Relaxed structures from a DFT study of the Σ21 (4-21)[11-2] symmetric tilt grain boundary in rock-salt HfN

They can include metastable forms and reference structures, such as a clean host or a free molecule. Learned potentials proposed many of the starting structures, and made any amorphous part.

One form of the boundary (50 Hf and 50 N atoms), relaxed in r2SCAN:
100
Lattice="5.5424 0 0 0 8.4661 0 0 0 25.9883" pbc="T T T"
N 2.308 1.217 0.2
Hf 5.089 5.447 0.189
N 3.231 6.65 0.648
Hf 0.467 2.453 0.678
Hf 1.372 7.85 1.132
N 4.165 3.627 1.206
N 5.095 0.631 1.672
Hf 2.35 4.849 1.701
N 0.461 6.022 2.146
Hf 3.212 1.795 2.165
Hf 4.141 7.256 2.626
N 1.429 3.05 2.748
N 2.332 0.043 3.13
Hf 5.106 4.211 3.258
N 3.266 5.416 3.643
Hf 0.47 1.209 3.706
Hf 1.43 6.727 4.042
N 4.136 2.381 4.061
N 5.089 7.94 4.523
Hf 2.283 3.657 4.746
Hf 3.38 0.696 5.344
N 0.558 4.859 5.25
N 1.527 1.774 5.463
Hf 4.351 6.133 5.452
N 4.299 1.774 6.915
Hf 1.58 6.133 6.925
Hf 0.609 0.696 7.034
N 3.329 4.859 7.128
Hf 5.054 3.657 7.632
N 2.318 7.94 7.855
N 1.365 2.381 8.317
Hf 4.202 6.727 8.336
Hf 3.241 1.209 8.672
N 0.495 5.416 8.735
Hf 2.335 4.211 9.12
N 5.103 0.043 9.248
N 4.201 3.05 9.63
Hf 1.37 7.256 9.752
Hf 0.441 1.795 10.213
N 3.232 6.022 10.232
N 2.323 0.631 10.706
Hf 5.121 4.849 10.677
N 1.394 3.627 11.172
Hf 4.143 7.85 11.245
Hf 3.238 2.453 11.7
N 0.46 6.65 11.73
N 5.08 1.217 12.178
Hf 2.318 5.447 12.189
Hf 1.386 0 12.686
N 4.157 4.233 12.686
Hf 0.453 3.02 13.183
N 3.234 7.249 13.194
N 2.312 1.816 13.642
Hf 5.075 6.013 13.672
Hf 4.171 0.616 14.127
N 1.377 4.839 14.2
Hf 3.192 3.617 14.695
N 0.448 7.835 14.666
N 5.082 2.445 15.14
Hf 2.33 6.671 15.159
Hf 1.401 1.21 15.62
N 4.113 5.416 15.742
N 3.211 8.424 16.124
Hf 0.436 4.255 16.252
N 2.276 3.05 16.637
Hf 5.073 7.257 16.7
Hf 4.112 1.739 17.036
N 1.406 6.085 17.055
N 0.453 0.526 17.517
Hf 3.259 4.809 17.74
N 4.984 3.607 18.244
Hf 2.162 7.771 18.338
Hf 1.191 2.333 18.447
N 4.015 6.692 18.457
Hf 3.963 2.333 19.92
N 1.244 6.692 19.909
Hf 4.934 7.771 20.028
N 2.213 3.607 20.122
Hf 0.488 4.809 20.626
N 3.224 0.526 20.849
Hf 1.341 1.739 21.33
N 4.178 6.085 21.311
N 5.048 3.05 21.729
Hf 2.302 7.257 21.666
Hf 3.207 4.255 22.114
N 0.44 8.424 22.242
N 1.342 5.416 22.624
Hf 4.172 1.21 22.746
N 2.31 2.445 23.226
Hf 5.101 6.671 23.207
Hf 0.421 3.617 23.671
N 3.219 7.835 23.7
Hf 1.4 0.616 24.24
N 4.149 4.839 24.166
N 5.083 1.816 24.724
Hf 2.304 6.013 24.694
Hf 3.224 3.02 25.183
N 0.463 7.249 25.172
Hf 4.157 0 25.68
N 1.386 4.233 25.68

One form of the boundary (48 Hf and 48 N atoms), relaxed in r2SCAN:
96
Lattice="5.5424 0 0 0 8.4661 0 0 0 25.0084" pbc="T T T"
N 1.828 2.714 0.218
Hf 4.623 6.949 0.253
Hf 0.006 3.961 0.742
N 2.774 8.173 0.734
Hf 0.923 0.923 1.203
N 3.708 5.14 1.263
N 4.627 2.134 1.722
Hf 1.882 6.353 1.754
Hf 2.756 3.315 2.215
N 0.002 7.548 2.209
Hf 3.678 0.312 2.701
N 0.962 4.567 2.805
N 1.877 1.564 3.195
Hf 4.646 5.73 3.329
N 2.804 6.932 3.697
Hf 0.01 2.725 3.755
N 3.673 3.9 4.122
Hf 0.971 8.244 4.113
N 4.633 0.996 4.592
Hf 1.822 5.176 4.801
N 0.091 6.373 5.31
Hf 2.918 2.218 5.4
N 1.065 3.291 5.522
Hf 3.893 7.656 5.518
N 3.837 3.291 6.98
Hf 1.122 7.656 6.984
Hf 0.147 2.218 7.102
N 2.863 6.373 7.191
Hf 4.593 5.176 7.7
N 1.862 0.996 7.909
N 0.902 3.9 8.38
Hf 3.742 8.244 8.388
Hf 2.781 2.725 8.747
N 0.032 6.932 8.804
Hf 1.875 5.73 9.173
N 4.648 1.564 9.307
N 3.733 4.567 9.696
Hf 0.906 0.312 9.8
Hf 5.527 3.315 10.287
N 2.773 7.548 10.293
Hf 4.653 6.353 10.748
N 1.856 2.134 10.78
N 0.936 5.14 11.239
Hf 3.694 0.923 11.299
Hf 2.777 3.961 11.76
N 0.003 8.173 11.767
Hf 1.852 6.949 12.249
N 4.599 2.714 12.284
N 3.715 5.753 12.722
Hf 0.92 1.518 12.757
N 2.769 0.293 13.238
Hf 5.536 4.505 13.246
Hf 4.62 7.544 13.707
N 1.835 3.326 13.767
N 0.915 6.332 14.226
Hf 3.66 2.113 14.258
N 5.541 0.919 14.713
Hf 2.787 5.151 14.719
Hf 1.865 8.155 15.205
N 4.581 3.899 15.31
N 3.666 6.902 15.699
Hf 0.897 2.736 15.833
N 2.739 1.534 16.202
Hf 5.533 5.741 16.259
Hf 4.571 0.222 16.617
N 1.869 4.566 16.626
N 0.909 7.47 17.097
Hf 3.721 3.29 17.306
N 5.451 2.093 17.815
Hf 2.624 6.248 17.904
Hf 1.649 0.81 18.022
N 4.477 5.175 18.026
Hf 4.421 0.81 19.488
N 1.706 5.175 19.484
Hf 5.395 6.248 19.606
N 2.68 2.093 19.696
Hf 0.95 3.29 20.204
N 3.68 7.47 20.414
Hf 1.8 0.222 20.893
N 4.64 4.566 20.884
N 5.51 1.534 21.309
Hf 2.761 5.741 21.251
Hf 3.668 2.736 21.677
N 0.895 6.902 21.811
N 1.809 3.899 22.201
Hf 4.636 8.155 22.305
N 2.77 0.919 22.797
Hf 0.016 5.151 22.791
Hf 0.889 2.113 23.252
N 3.686 6.332 23.284
N 4.606 3.326 23.743
Hf 1.849 7.544 23.803
N 5.54 0.293 24.272
Hf 2.765 4.505 24.264
Hf 3.691 1.518 24.753
N 0.944 5.753 24.788

One form of the boundary (96 Hf and 96 N atoms), relaxed in r2SCAN:
192
Lattice="11.0847 0 0 0 8.4661 0 0 0 25.077" pbc="T T T"
Hf 4.633 2.892 0.241
Hf 10.178 2.895 0.22
N 1.829 7.116 0.187
N 7.398 7.14 0.202
N 2.795 4.114 0.713
N 8.331 4.108 0.724
Hf 0.034 8.365 0.721
Hf 5.541 8.351 0.716
N 3.728 1.097 1.234
N 9.255 1.068 1.217
Hf 0.952 5.327 1.19
Hf 6.487 5.33 1.2
Hf 1.887 2.296 1.714
Hf 7.433 2.298 1.742
N 4.647 6.542 1.713
N 10.178 6.539 1.689
N 0.014 3.496 2.179
N 5.561 3.495 2.201
Hf 8.304 7.724 2.2
Hf 2.779 7.751 2.158
Hf 3.719 4.729 2.67
Hf 9.25 4.704 2.69
N 0.971 0.496 2.759
N 6.51 0.503 2.766
N 1.904 5.975 3.157
N 7.443 5.963 3.178
Hf 4.668 1.684 3.307
Hf 10.206 1.662 3.28
N 2.809 2.891 3.697
N 8.337 2.852 3.658
Hf 0.023 7.127 3.723
Hf 5.572 7.15 3.734
Hf 0.984 4.181 4.115
Hf 6.52 4.186 4.121
N 9.227 8.301 4.11
N 3.692 8.352 4.087
N 4.654 5.4 4.646
N 10.225 5.358 4.641
Hf 1.843 1.077 4.78
Hf 7.381 1.09 4.806
N 0.124 2.325 5.207
N 5.607 2.327 5.207
Hf 2.899 6.624 5.26
Hf 8.47 6.606 5.281
Hf 9.402 3.497 5.487
N 1.05 7.707 5.502
N 6.607 7.659 5.533
Hf 3.834 3.615 5.57
N 1.868 4.896 5.966
Hf 1.048 3.267 6.995
Hf 6.622 3.323 6.967
Hf 5.693 6.334 6.976
Hf 0.193 6.351 6.98
N 3.83 7.365 6.997
N 9.392 7.376 6.989
N 2.843 2.034 7.099
N 8.378 2.022 7.138
Hf 10.099 0.778 7.735
Hf 4.536 0.774 7.752
N 7.366 5.069 7.967
Hf 9.304 3.859 8.394
N 0.877 7.973 8.361
N 6.429 7.961 8.392
Hf 3.794 3.76 8.51
Hf 8.313 6.785 8.749
N 5.576 2.529 8.785
N 11.082 2.532 8.826
Hf 2.789 6.787 8.756
Hf 1.845 1.324 9.184
Hf 7.376 1.343 9.16
N 4.634 5.596 9.327
N 10.132 5.632 9.341
N 3.703 0.128 9.7
N 9.262 0.173 9.691
Hf 0.907 4.396 9.802
Hf 6.436 4.371 9.832
N 8.305 3.136 10.294
Hf 5.504 7.348 10.268
Hf 11.072 7.356 10.261
N 2.75 3.114 10.353
Hf 4.64 1.932 10.772
Hf 10.181 1.953 10.751
N 1.841 6.205 10.794
N 7.383 6.196 10.796
N 6.468 0.724 11.232
N 0.917 0.733 11.253
Hf 3.66 4.976 11.3
Hf 9.226 4.979 11.309
Hf 2.763 8.009 11.727
N 5.525 3.757 11.802
N 11.07 3.753 11.783
Hf 8.302 8.018 11.771
Hf 7.386 2.53 12.275
Hf 1.844 2.559 12.253
N 4.591 6.772 12.3
N 10.136 6.779 12.271
N 3.687 1.326 12.741
N 9.256 1.35 12.725
Hf 0.906 5.571 12.759
Hf 6.452 5.574 12.779
Hf 5.544 0.115 13.255
Hf 11.051 0.101 13.26
N 2.753 4.358 13.263
N 8.29 4.352 13.252
Hf 4.598 3.136 13.738
Hf 10.133 3.139 13.728
N 1.83 7.398 13.755
N 7.357 7.369 13.773
N 0.906 1.927 14.227
N 6.438 1.924 14.251
Hf 3.651 6.168 14.281
Hf 9.197 6.17 14.252
Hf 2.781 0.742 14.739
Hf 8.306 0.715 14.696
N 5.523 4.971 14.74
N 11.071 4.97 14.717
Hf 7.366 3.737 15.208
Hf 1.835 3.762 15.229
N 4.575 7.963 15.304
N 10.113 7.97 15.297
N 3.642 2.503 15.717
N 9.181 2.492 15.696
Hf 0.879 6.804 15.819
Hf 6.416 6.782 15.846
N 2.748 5.615 16.197
N 8.276 5.575 16.235
Hf 5.513 1.317 16.272
Hf 11.061 1.339 16.262
N 7.393 0.114 16.626
N 1.857 0.165 16.648
Hf 4.565 4.28 16.66
Hf 10.101 4.285 16.653
N 0.86 3.108 17.179
N 6.431 3.066 17.184
Hf 3.704 7.376 17.345
Hf 9.242 7.389 17.319
N 5.478 6.139 17.746
N 10.961 6.141 17.746
Hf 8.186 1.842 17.799
Hf 2.615 1.86 17.82
N 10.035 0.759 18.04
Hf 1.683 4.969 18.025
N 4.478 0.807 18.071
Hf 7.251 4.851 18.109
N 9.217 3.571 18.504
N 1.692 1.09 19.527
N 7.255 1.101 19.536
Hf 5.391 2.132 19.515
Hf 10.892 2.115 19.519
Hf 4.462 5.143 19.506
Hf 10.037 5.199 19.533
N 8.242 6.432 19.638
N 2.707 6.444 19.676
Hf 0.986 7.688 20.273
Hf 6.549 7.692 20.29
N 3.719 3.397 20.505
N 4.656 0.505 20.93
N 10.208 0.493 20.899
Hf 1.781 4.607 20.932
Hf 7.291 4.706 21.049
Hf 2.772 1.681 21.288
Hf 8.295 1.679 21.294
N 5.508 5.937 21.323
N 0.003 5.934 21.365
Hf 3.709 7.123 21.699
Hf 9.24 7.142 21.723
N 0.953 2.834 21.879
N 6.451 2.87 21.866
N 1.823 8.293 22.23
N 7.381 8.338 22.238
Hf 10.178 4.07 22.341
Hf 4.649 4.095 22.371
Hf 0.013 1.11 22.8
Hf 5.581 1.118 22.807
N 2.78 5.33 22.832
N 8.335 5.352 22.892
N 3.701 2.27 23.335
N 9.244 2.261 23.332
Hf 0.904 6.513 23.29
Hf 6.445 6.534 23.311
Hf 1.859 3.487 23.848
Hf 7.425 3.49 23.838
N 4.617 7.742 23.771
N 10.167 7.733 23.791
Hf 2.783 0.449 24.31
Hf 8.322 0.457 24.265
N 0.015 4.713 24.321
N 5.559 4.709 24.34
N 0.948 1.687 24.81
N 6.493 1.694 24.839
Hf 3.699 5.936 24.813
Hf 9.24 5.907 24.791

One form of the boundary (48 Hf and 48 N atoms), relaxed in r2SCAN:
96
Lattice="5.5424 0 0 0 8.4661 0 0 0 25.635" pbc="T T T"
N 2.74 7.873 0.211
Hf 0.01 3.662 0.271
Hf 0.874 0.603 0.687
N 3.685 4.828 0.75
N 4.615 1.826 1.221
Hf 1.853 6.041 1.27
Hf 2.75 2.988 1.735
N 5.534 7.265 1.677
Hf 3.647 8.443 2.194
N 0.949 4.237 2.305
N 1.796 1.219 2.62
Hf 4.586 5.434 2.739
Hf 0.01 2.422 3.313
N 2.796 6.667 3.268
Hf 0.968 7.912 3.62
N 3.671 3.582 3.673
N 4.592 0.665 3.937
Hf 1.932 4.775 4.204
N 1.148 3.006 5.09
Hf 3.807 7.483 5.17
Hf 3.125 2.018 5.281
N 4.714 0.698 6.418
N 3.855 3.54 6.702
Hf 1.062 7.933 6.732
Hf 0.203 2.505 6.885
N 2.877 6.731 7.125
Hf 4.593 5.371 7.548
N 1.919 1.26 7.604
Hf 3.772 0.055 8.143
N 0.924 4.216 8.142
Hf 2.802 3.029 8.529
N 0.038 7.242 8.6
Hf 1.891 6.03 8.996
N 4.672 1.844 9.136
N 3.726 4.848 9.53
Hf 0.959 0.605 9.618
Hf 0.022 3.633 10.091
N 2.805 7.865 10.088
Hf 4.665 6.653 10.541
N 1.876 2.434 10.573
Hf 3.71 1.226 11.104
N 0.941 5.436 11.064
N 0.028 0.012 11.563
Hf 2.784 4.25 11.551
Hf 1.874 7.236 12.037
N 4.625 3.015 12.07
N 3.729 6.061 12.541
Hf 0.945 1.828 12.559
N 2.802 0.593 13.029
Hf 5.532 4.804 13.089
Hf 4.669 7.864 13.504
N 1.857 3.638 13.568
N 0.927 6.64 14.039
Hf 3.689 2.425 14.088
N 0.008 1.201 14.494
Hf 2.793 5.478 14.553
Hf 1.896 0.023 15.012
N 4.593 4.229 15.123
N 3.746 7.247 15.437
Hf 0.956 3.032 15.556
N 2.747 1.799 16.086
Hf 5.532 6.044 16.131
Hf 4.575 0.554 16.438
N 1.871 4.885 16.49
N 0.951 7.801 16.755
Hf 3.611 3.691 17.021
N 4.394 5.46 17.907
Hf 1.735 0.983 17.987
Hf 2.417 6.448 18.098
N 0.828 7.768 19.235
Hf 4.481 0.533 19.549
N 1.688 4.926 19.52
Hf 5.34 5.961 19.703
N 2.666 1.735 19.943
Hf 0.95 3.095 20.366
N 3.624 7.206 20.421
N 4.618 4.25 20.96
Hf 1.77 8.411 20.961
Hf 2.74 5.437 21.347
N 5.505 1.224 21.418
Hf 3.651 2.436 21.814
N 0.87 6.622 21.954
N 1.816 3.618 22.348
Hf 4.583 7.861 22.436
N 2.737 0.601 22.905
Hf 5.521 4.833 22.908
Hf 0.878 1.813 23.359
N 3.666 6.032 23.39
N 4.602 3.03 23.881
Hf 1.832 7.24 23.922
Hf 2.758 4.216 24.369
N 5.514 8.455 24.38
Hf 3.669 1.23 24.854
N 0.917 5.451 24.888
N 1.813 2.405 25.359
Hf 4.597 6.638 25.377

One form of the boundary (100 Hf and 100 N atoms), relaxed in r2SCAN:
200
Lattice="5.5424 8.4661 0 -5.5424 8.4661 0 0 0 26.2297" pbc="T T T"
Hf -1.359 4.349 0.24
N -4.133 8.58 0.221
N 1.419 8.585 0.237
Hf -1.352 12.811 0.234
Hf -0.425 1.335 0.718
N -3.199 5.578 0.74
N 2.35 5.575 0.745
Hf -0.412 9.801 0.702
Hf 0.483 6.792 1.22
N -2.283 10.995 1.175
N 3.259 10.981 1.182
Hf 0.502 15.265 1.232
Hf 1.388 3.749 1.662
N -1.349 7.979 1.73
N 4.195 7.988 1.723
Hf 1.429 12.205 1.692
N -0.419 4.981 2.191
Hf -3.165 9.195 2.218
N -0.41 13.449 2.205
Hf 2.376 9.196 2.255
N 0.501 1.895 2.625
Hf -2.277 6.116 2.713
Hf 3.247 6.157 2.687
N 0.491 10.375 2.694
Hf -1.349 11.62 3.144
Hf -1.342 3.147 3.196
N -4.079 7.387 3.269
N 1.436 7.405 3.264
N 2.37 4.391 3.619
N 2.34 12.861 3.668
Hf -0.427 8.566 3.798
Hf 5.133 8.577 3.785
Hf 0.517 5.61 4.199
N 3.272 9.745 4.163
N -2.272 9.786 4.187
Hf 0.529 14.023 4.249
Hf 1.486 2.579 4.556
N -1.385 6.742 4.633
N 4.177 6.755 4.57
Hf 1.497 11.08 4.609
N -0.423 12.284 5.099
Hf -3.221 7.946 5.246
Hf 2.263 8.006 5.271
N -4.931 9.233 5.733
N 0.525 9.255 5.722
Hf -2.107 5.027 5.843
Hf -2.131 13.558 5.815
N 1.549 6.122 6.017
Hf 4.277 10.277 6.042
Hf -1.257 10.523 6.043
N -3.975 6.084 6.05
N -3.155 11.763 6.271
Hf 0.752 4.837 7.518
N -1.188 5.855 7.544
Hf -4.03 10.256 7.527
Hf 1.515 10.296 7.508
Hf 0.647 13.346 7.54
N -1.242 14.346 7.551
N 3.299 9.027 7.71
N -2.228 9.061 7.733
Hf -0.533 7.721 8.337
Hf 5.002 7.777 8.331
N 2.273 12.054 8.513
N 2.282 3.531 8.714
N -4.206 6.496 8.941
N 1.347 6.496 8.937
Hf -1.369 2.387 8.969
Hf -1.362 10.829 9.039
Hf -2.314 5.318 9.302
Hf 3.225 5.32 9.322
N 0.466 9.551 9.342
N 0.475 1.091 9.385
Hf 2.294 8.349 9.731
Hf -3.256 8.32 9.789
N -0.483 4.142 9.916
N -0.478 12.608 9.922
N -1.372 7.157 10.265
N 4.162 7.161 10.278
Hf 1.314 2.904 10.45
Hf 1.345 11.367 10.397
Hf 0.42 5.901 10.855
N -2.345 10.134 10.885
N 3.202 10.145 10.871
Hf 0.429 14.362 10.854
Hf -0.444 8.95 11.327
Hf 5.075 8.961 11.319
N 2.291 4.745 11.369
N 2.286 13.203 11.354
N -4.184 7.741 11.822
N 1.372 7.743 11.807
Hf -1.448 3.513 11.906
Hf -1.439 11.966 11.92
Hf -2.312 6.577 12.293
Hf 3.205 6.573 12.338
N 0.407 2.285 12.417
N 0.429 10.768 12.378
N -0.501 5.321 12.846
Hf -3.243 9.552 12.829
Hf 2.286 9.557 12.837
N -0.488 13.802 12.825
Hf 1.352 4.121 13.349
N 4.133 8.352 13.336
N -1.419 8.347 13.352
Hf 1.359 12.583 13.355
Hf 0.412 7.131 13.817
Hf 0.425 15.597 13.832
N -2.35 11.358 13.86
N 3.199 11.354 13.855
Hf -0.502 1.668 14.347
N 2.283 5.937 14.289
N -3.259 5.951 14.297
Hf -0.483 10.141 14.335
Hf -1.429 4.727 14.806
N -4.195 8.944 14.838
N 1.349 8.953 14.845
Hf -1.388 13.184 14.777
N 0.41 3.484 15.319
Hf 3.165 7.737 15.332
N 0.419 11.951 15.306
Hf -2.376 7.736 15.37
N -0.501 15.037 15.74
N -0.491 6.558 15.809
Hf -3.247 10.775 15.802
Hf 2.277 10.816 15.827
Hf 1.349 5.312 16.259
Hf 1.342 13.786 16.311
N -1.436 9.527 16.379
N 4.079 9.545 16.384
N -2.37 12.541 16.734
N -2.34 4.072 16.783
Hf -5.133 8.355 16.9
Hf 0.427 8.366 16.913
N 2.272 7.146 17.302
N -3.272 7.187 17.277
Hf -0.517 11.323 17.313
Hf -0.529 2.909 17.364
Hf -1.497 5.852 17.723
N -4.177 10.177 17.685
N 1.385 10.19 17.748
Hf -1.486 14.354 17.671
N 0.423 4.648 18.214
Hf -2.263 8.927 18.386
Hf 3.221 8.986 18.361
N -0.525 7.677 18.837
N 4.931 7.699 18.848
Hf 2.131 3.374 18.93
Hf 2.107 11.905 18.958
N -1.549 10.81 19.132
Hf 1.257 6.409 19.157
Hf -4.277 6.655 19.157
N 3.975 10.849 19.165
N 3.155 5.169 19.386
Hf -1.515 6.637 20.623
Hf 4.03 6.677 20.642
Hf -0.752 12.096 20.633
N 1.242 2.586 20.666
Hf -0.647 3.587 20.654
N 1.188 11.077 20.659
N -3.299 7.906 20.825
N 2.228 7.871 20.848
Hf -5.002 9.155 21.446
Hf 0.533 9.212 21.452
N -2.273 4.879 21.628
N -2.282 13.401 21.829
N -1.347 10.437 22.052
N 4.206 10.436 22.056
Hf 1.369 14.545 22.084
Hf 1.362 6.103 22.154
Hf -3.225 11.613 22.437
Hf 2.314 11.614 22.417
N -0.466 7.382 22.457
N -0.475 15.841 22.499
Hf -2.294 8.583 22.846
Hf 3.256 8.612 22.904
N 0.478 4.324 23.037
N 0.483 12.791 23.031
N -4.162 9.772 23.393
N 1.372 9.775 23.38
Hf -1.345 5.565 23.512
Hf -1.314 14.028 23.564
Hf -0.429 2.57 23.969
N -3.202 6.787 23.986
N 2.345 6.798 24
Hf -0.42 11.031 23.969
Hf -5.075 7.971 24.434
Hf 0.444 7.983 24.442
N -2.286 3.73 24.469
N -2.291 12.187 24.484
N -1.372 9.189 24.922
N 4.184 9.192 24.937
Hf 1.439 4.966 25.035
Hf 1.448 13.419 25.021
Hf 2.312 10.355 25.408
N -0.429 6.164 25.493
Hf -3.205 10.359 25.453
N -0.407 14.647 25.532
N 0.488 3.13 25.94
Hf 3.243 7.38 25.944
Hf -2.286 7.376 25.952
N 0.501 11.612 25.961

The cleaved cell (48 Hf and 48 N atoms, net moment 0.4 μB), relaxed in r2SCAN:
96
Lattice="5.5424 0 0 0 8.4661 0 0 0 38.0084" pbc="T T F"
N 3.92 3.332 7.265
Hf 1.047 7.571 7.254
Hf 5.534 2.164 7.675
N 2.76 6.459 7.688
Hf 4.457 5.16 7.979
N 1.871 0.889 8.052
N 0.917 3.878 8.608
Hf 3.704 8.181 8.577
Hf 2.766 2.703 8.899
N 0.03 6.935 9.023
N 4.651 1.56 9.525
Hf 1.815 5.683 9.511
N 3.709 4.559 9.977
Hf 0.94 0.296 10.076
N 2.807 7.57 10.519
Hf 5.541 3.331 10.565
N 1.876 2.139 11.009
Hf 4.668 6.381 10.991
Hf 3.735 0.954 11.507
N 0.929 5.138 11.534
Hf 2.787 3.959 11.996
N 0.004 8.183 12.03
Hf 1.861 6.969 12.495
N 4.608 2.724 12.551
Hf 0.93 1.521 13
N 3.727 5.756 12.973
N 2.794 0.313 13.461
Hf 0.015 4.509 13.49
N 1.855 3.338 14.016
Hf 4.639 7.559 13.955
Hf 3.666 2.12 14.509
N 0.933 6.345 14.473
N 0.018 0.933 14.956
Hf 2.793 5.169 14.975
Hf 1.884 8.167 15.45
N 4.593 3.915 15.554
N 3.678 6.916 15.941
Hf 0.909 2.748 16.073
N 2.751 1.549 16.456
Hf 0.004 5.762 16.5
Hf 4.589 0.237 16.853
N 1.881 4.578 16.879
N 0.922 7.487 17.345
Hf 3.743 3.306 17.542
N 5.466 2.106 18.067
Hf 2.631 6.253 18.148
Hf 1.667 0.828 18.269
N 4.487 5.196 18.27
Hf 4.438 0.828 19.74
N 1.715 5.196 19.738
N 2.694 2.106 19.941
Hf 5.402 6.253 19.86
Hf 0.972 3.306 20.466
N 3.693 7.487 20.664
N 4.652 4.578 21.129
Hf 1.818 0.237 21.155
Hf 2.775 5.762 21.508
N 5.523 1.549 21.553
Hf 3.68 2.748 21.935
N 0.907 6.916 22.067
N 1.822 3.915 22.455
Hf 4.655 8.167 22.559
Hf 0.022 5.169 23.034
N 2.79 0.933 23.052
Hf 0.895 2.12 23.499
N 3.704 6.345 23.535
N 4.626 3.338 23.992
Hf 1.868 7.559 24.053
N 0.023 0.313 24.547
Hf 2.786 4.509 24.519
Hf 3.701 1.521 25.008
N 0.956 5.756 25.035
N 1.837 2.724 25.457
Hf 4.632 6.969 25.514
Hf 0.016 3.959 26.012
N 2.775 8.183 25.978
Hf 0.964 0.954 26.502
N 3.7 5.138 26.474
N 4.647 2.139 26.999
Hf 1.896 6.381 27.017
Hf 2.769 3.331 27.443
N 0.036 7.57 27.489
Hf 3.712 0.296 27.932
N 0.938 4.559 28.032
N 1.88 1.56 28.483
Hf 4.586 5.683 28.497
N 2.801 6.935 28.985
Hf 5.537 2.703 29.109
N 3.688 3.878 29.401
Hf 0.933 8.181 29.432
N 4.642 0.889 29.956
Hf 1.686 5.16 30.029
Hf 2.763 2.164 30.333
N 5.531 6.459 30.32
N 1.149 3.332 30.743
Hf 3.818 7.571 30.754
